Relaxed structures: ZrVAt6

One point defect at a time was put into ZrVAt6: Zr-on-At antisite; Zr interstitial. The perfect cell has 24 atoms. Its lattice was held, and the atoms relaxed.

ZrVAt6 (P-31m), spin-polarized, relaxed in r2SCAN+D3(BJ) (VASP):
{"group": "P-31m", "cell": {"a": 7.395, "c": 6.876}, "sites": [["At", "6k", 0, 0.3233, 0.7463], ["V", "1b", 0, 0, 0.5], ["Zr", "1a", 0, 0, 0]]}

ZrVAt6 (P-31m), spin-polarized, relaxed in rev-vdW-DF2 (VASP):
{"group": "P-31m", "cell": {"a": 7.338, "c": 6.773}, "sites": [["At", "6k", 0, 0.326, 0.7429], ["V", "1b", 0, 0, 0.5], ["Zr", "1a", 0, 0, 0]]}

A neutral Zr-on-At antisite in ZrVAt6 (P-31m), 24-atom cell, spin-polarized, relaxed in r2SCAN+D3(BJ) (VASP):
24
Lattice="3.6974 6.404 -6.8758 3.6974 -6.404 -6.8758 -7.3947 0 -6.8758" pbc="T T T"
Zr 3.012 0 -17.707
V 0.093 0 -17.305
At 1.483 -1.991 -15.787
At 1.483 1.991 -15.787
At -2.3 0 -15.594
At -2.492 -4.384 -15.464
At -2.492 4.384 -15.464
At 4.957 0 -15.318
Zr 0.063 0 -13.834
At -1.203 -2.064 -12.171
At -1.203 2.064 -12.171
At 2.413 0 -12.022
V -0.045 0 -10.439
At -2.526 0 -8.864
At 1.062 -2.076 -8.626
At 1.062 2.076 -8.626
Zr -0.233 0 -7.06
Zr -6.759 0 -6.418
At 2.638 -4.327 -5.19
At 2.073 0 -5.208
At 2.638 4.327 -5.19
At -1.765 -1.913 -5.101
At -1.765 1.913 -5.101
V -0.194 0 -3.398

A neutral Zr-on-At antisite in ZrVAt6 (P-31m), 24-atom cell, spin-polarized, relaxed in rev-vdW-DF2 (VASP):
24
Lattice="3.6692 6.3553 -6.7729 3.6692 -6.3553 -6.7729 -7.3385 0 -6.7729" pbc="T T T"
Zr 0.522 0 -19.744
Zr 2.679 0 -17.484
V 0.096 0 -17.052
At 1.444 -2.048 -15.585
At 1.444 2.048 -15.585
At -2.4 0 -15.382
At -2.452 -4.354 -15.185
At 4.946 0 -15.151
At -2.452 4.354 -15.185
Zr 0.017 0 -13.808
At -1.162 -2.069 -12.041
At -1.162 2.069 -12.041
At 2.37 0 -11.932
V -0.011 0 -10.311
At -2.444 0 -8.704
At 1.101 -2.061 -8.519
At 1.101 2.061 -8.519
Zr -0.152 0 -6.829
At 2.213 0 -5.092
At 2.472 -4.282 -5.01
At -1.598 -1.954 -5.007
At -1.598 1.954 -5.007
At 2.472 4.282 -5.01
V -0.107 0 -3.347

A neutral Zr interstitial in ZrVAt6 (P-31m), 24-atom cell, spin-polarized, relaxed in r2SCAN+D3(BJ) (VASP):
{"group": "R32", "cell": {"a": 12.808, "c": 20.627}, "sites": [["At", "18f", 0.1004, 0.879, 0.2502], ["At", "18f", 0.1027, 0.5552, 0.2475], ["At", "18f", 0.1036, 0.2273, 0.9139], ["V", "9e", 0, 0.6657, 0.5], ["Zr", "3a", 0, 0, 0], ["Zr", "9d", 0, 0.6708, 0]]}

A neutral Zr interstitial in ZrVAt6 (P-31m), 24-atom cell, spin-polarized, relaxed in rev-vdW-DF2 (VASP):
{"group": "R32", "cell": {"a": 12.711, "c": 20.319}, "sites": [["At", "18f", 0.0967, 0.876, 0.7517], ["At", "18f", 0.0973, 0.2251, 0.4114], ["At", "18f", 0.1014, 0.5532, 0.7457], ["V", "9d", 0, 0.6632, 0], ["Zr", "3b", 0, 0, 0.5], ["Zr", "9e", 0, 0.6815, 0.5]]}
